Relaxed structures: Pm-3m ScAl3(110) on F-43m AlAs(110)

2 cells of ScAl3(110) on 2 of AlAs(110), with [1-1-1] along [1-1-2]; the film is strained by −1.8% and −1.8% in the plane and +1.1% along its normal. The learned potential PET-MAD placed the film on the substrate, for up to three pairs of terminations. DFT then relaxed up to 6 Å on each side of the interface, with the rest of the substrate held and the rest of the film rigid, and the same atoms of each slab alone.

The interface (42 Al, 18 As and 8 Sc atoms), relaxed in r2SCAN+rVV10:
68
Lattice="4.0073 5.6672 0 -4.0073 5.6672 0 0 0 43.2" pbc="T T F"
As -2.008 4.08 7.262
As 2 4.08 7.262
Al -0.003 5.238 7.942
Al -0.003 10.905 7.942
Al -2.003 2.849 9.384
Al 2.004 2.849 9.384
As -0.001 1.425 9.498
As -0.001 7.093 9.498
As -2.003 4.222 11.461
As 2.005 4.222 11.461
Al 0.001 5.652 11.501
Al 0.001 11.32 11.501
As 0 1.417 13.483
Al -2.004 2.834 13.483
Al 2.004 2.834 13.483
As 0 7.084 13.483
Al 0 0 15.487
As -2.004 4.25 15.487
As 2.004 4.25 15.487
Al 0 5.667 15.487
As 0 1.417 17.491
Al -2.004 2.834 17.491
Al 2.004 2.834 17.491
As 0 7.084 17.491
As -2.005 4.244 19.489
As 2.002 4.245 19.489
Al -0.001 5.653 19.48
Al -0.001 11.32 19.48
As -0.003 1.431 21.463
Al -2.006 2.845 21.505
Al 2.001 2.845 21.505
As -0.003 7.098 21.463
Al -0.005 0.036 23.448
Al -0.005 5.703 23.448
As -2.008 4.157 23.55
As 1.999 4.157 23.55
Sc -0.007 3.662 25.599
Sc -0.007 9.329 25.599
Al -0.007 0.837 25.942
Al -0.007 6.504 25.942
Al -2.011 7.907 27.219
Al 1.996 7.907 27.219
Al -2.011 5.04 27.251
Al 1.996 5.04 27.251
Al -0.008 3.639 28.699
Al -0.008 9.306 28.699
Sc -0.007 0.806 28.776
Sc -0.008 6.473 28.776
Al -2.011 5.037 30.154
Al 1.996 5.037 30.153
Al -2.011 7.909 30.154
Al 1.996 7.909 30.154
Al -0.007 0.807 31.642
Sc -0.008 3.642 31.649
Al -0.007 6.474 31.642
Sc -0.008 9.309 31.649
Al -2.011 5.04 33.122
Al 1.996 5.04 33.122
Al -2.01 7.91 33.122
Al 1.997 7.91 33.122
Sc -0.01 0.808 34.509
Sc -0.01 6.475 34.509
Al -0.007 3.641 34.732
Al -0.007 9.308 34.732
Al -2.013 4.999 35.977
Al 1.994 4.999 35.977
Al -2.014 7.945 35.981
Al 1.993 7.945 35.981

The strained slab of Pm-3m ScAl3(110) alone (24 Al and 8 Sc atoms), relaxed in r2SCAN+rVV10:
32
Lattice="4.0073 5.6672 0 -4.0073 5.6672 0 0 0 24" pbc="T T F"
Al -0.009 0.786 6.941
Sc -0.009 3.62 6.912
Al -0.009 6.454 6.941
Sc -0.008 9.287 6.912
Al -2.012 5.042 8.347
Al 1.995 5.042 8.347
Al -2.012 7.865 8.347
Al 1.995 7.864 8.347
Al -0.009 3.619 9.836
Al -0.009 9.287 9.836
Sc -0.008 0.786 9.886
Sc -0.008 6.453 9.886
Al -2.012 5.02 11.282
Al 1.995 5.02 11.282
Al -2.012 7.885 11.283
Al 1.995 7.885 11.283
Al -0.008 0.784 12.761
Sc -0.009 3.619 12.768
Al -0.008 6.451 12.761
Sc -0.009 9.286 12.768
Al -2.011 5.017 14.242
Al 1.996 5.017 14.242
Al -2.01 7.887 14.241
Al 1.997 7.887 14.241
Sc -0.01 0.785 15.629
Sc -0.01 6.452 15.629
Al -0.008 3.618 15.852
Al -0.008 9.285 15.852
Al -2.014 4.976 17.097
Al 1.994 4.976 17.097
Al -2.015 7.922 17.101
Al 1.992 7.922 17.101

The interface (42 Al, 18 As and 8 Sc atoms), relaxed in r2SCAN+rVV10:
68
Lattice="4.0073 5.6672 0 -4.0073 5.6672 0 0 0 43.2" pbc="T T F"
As -2.008 4.08 7.452
As 2 4.08 7.452
Al -0.003 5.238 8.131
Al -0.003 10.905 8.131
Al -2.003 2.849 9.574
Al 2.004 2.849 9.574
As -0.001 1.425 9.687
As -0.001 7.093 9.687
As -2.003 4.222 11.65
As 2.005 4.222 11.65
Al 0.001 5.652 11.69
Al 0.001 11.32 11.69
As 0 1.417 13.673
Al -2.004 2.834 13.673
Al 2.004 2.834 13.673
As 0 7.084 13.673
Al 0 0 15.677
As -2.004 4.25 15.677
As 2.004 4.25 15.677
Al 0 5.667 15.677
As 0 1.417 17.68
Al -2.004 2.834 17.68
Al 2.004 2.834 17.68
As 0 7.084 17.68
As -2.005 4.276 19.645
As 2.003 4.276 19.645
Al -0.001 0.016 19.708
Al -0.001 5.683 19.708
Al -2.006 8.472 21.573
Al 2.002 8.472 21.573
As -0.002 1.413 21.744
As -0.002 7.081 21.744
As -2.007 4.262 23.531
As 2.001 4.262 23.531
Al -0.003 0.189 23.934
Al -0.003 5.856 23.934
Al -2.007 8.284 25.487
Al 2 8.284 25.487
Al -2.007 5.429 25.759
Al 2.001 5.43 25.759
Sc -0.003 1.181 26.989
Al -0.003 3.984 26.957
Sc -0.003 6.848 26.989
Al -0.003 9.651 26.957
Al -2.007 5.457 28.513
Al 2 5.457 28.513
Al -2.007 8.282 28.458
Al 2 8.282 28.458
Al -0.003 1.191 29.948
Sc -0.003 4.025 29.928
Al -0.003 6.858 29.948
Sc -0.003 9.692 29.928
Al -2.007 5.432 31.428
Al 2 5.432 31.428
Al -2.006 8.282 31.43
Al 2.001 8.282 31.43
Sc -0.004 1.19 32.822
Sc -0.004 6.857 32.822
Al -0.004 4.023 32.897
Al -0.004 9.69 32.897
Al -2.007 5.448 34.374
Al 2 5.448 34.374
Al -2.006 8.269 34.376
Al 2.001 8.268 34.376
Al -0.002 1.193 35.777
Sc -0.006 4.027 35.827
Al -0.003 6.86 35.777
Sc -0.006 9.694 35.827

The strained slab of Pm-3m ScAl3(110) alone (24 Al and 8 Sc atoms), relaxed in r2SCAN+rVV10:
32
Lattice="4.0073 5.6672 0 -4.0073 5.6672 0 0 0 24" pbc="T T F"
Al -2.006 5.412 6.903
Al 2.001 5.412 6.903
Al -2.006 8.342 6.902
Al 2.001 8.342 6.902
Al -0.003 4.044 8.136
Al -0.003 9.711 8.137
Sc -0.002 1.21 8.37
Sc -0.002 6.877 8.37
Al -2.006 5.431 9.747
Al 2.001 5.431 9.747
Al -2.006 8.324 9.747
Al 2.001 8.324 9.747
Al -0.002 1.211 11.212
Sc -0.002 4.044 11.236
Al -0.002 6.878 11.212
Sc -0.002 9.711 11.236
Al -2.006 5.454 12.703
Al 2.002 5.454 12.703
Al -2.005 8.303 12.705
Al 2.003 8.303 12.705
Sc -0.002 1.211 14.097
Sc -0.002 6.879 14.097
Al -0.003 4.044 14.172
Al -0.003 9.712 14.172
Al -2.006 5.469 15.649
Al 2.002 5.469 15.649
Al -2.005 8.29 15.652
Al 2.002 8.29 15.652
Al -0.001 1.214 17.052
Sc -0.004 4.048 17.102
Al -0.001 6.881 17.052
Sc -0.004 9.715 17.102
